Relaxed structures: P-3m1 La2O3(0001) on Fm-3m CeO2(111)

1 cell of La2O3(0001) on 1 of CeO2(111), with [2-1-10] along [10-1]; the film is strained by −2.3% and −2.3% in the plane and +3.0% along its normal. The learned potential PET-MAD placed the film on the substrate, for up to three pairs of terminations. DFT then relaxed up to 6 Å on each side of the interface, with the rest of the substrate held and the rest of the film rigid, and the same atoms of each slab alone.

The interface (6 Ce, 6 La and 21 O atoms), relaxed in r2SCAN+rVV10:
33
Lattice="3.8341 0 0 -1.917 3.3204 0 0 0 50.4" pbc="T T F"
O 0.004 0.002 7.299
Ce 1.919 1.106 8.054
O 0.002 2.215 8.853
O 1.918 1.107 10.374
Ce -0.002 2.216 11.17
O 0 0 11.944
O 0 2.214 13.506
Ce 0 0 14.289
O 1.917 1.107 15.072
O 0 0 16.637
Ce 1.917 1.107 17.42
O 0 2.214 18.202
O 1.918 1.106 19.763
Ce 0 2.213 20.545
O -1.916 3.319 21.33
O 0.002 2.212 22.884
Ce -1.915 3.319 23.668
O 1.919 1.105 24.423
O -1.914 3.318 26.101
La 1.92 1.105 26.827
O 0.005 2.21 28.363
La -1.911 3.313 29.904
O 1.923 1.1 30.601
O -1.911 3.313 32.388
La 1.923 1.1 33.083
O 0.007 2.207 34.628
La -1.91 3.313 36.172
O 1.923 1.1 36.866
O -1.909 3.314 38.634
La 1.921 1.098 39.343
O 0.011 2.213 40.882
La 1.922 3.311 42.451
O 1.923 1.099 43.136

The strained slab of P-3m1 La2O3(0001) alone (6 La and 9 O atoms), relaxed in r2SCAN+rVV10:
15
Lattice="3.8341 0 0 -1.917 3.3204 0 0 0 30.24" pbc="T T F"
O -1.9 3.309 6.632
La 1.934 1.096 7.302
O 0.017 2.201 8.855
La -1.903 3.307 10.393
O 1.932 1.093 11.093
O -1.903 3.306 12.882
La 1.931 1.093 13.577
O 0.014 2.2 15.121
La -1.903 3.306 16.665
O 1.931 1.093 17.36
O -1.902 3.307 19.128
La 1.929 1.091 19.837
O 0.018 2.207 21.375
La -1.905 3.304 22.945
O 1.93 1.091 23.63
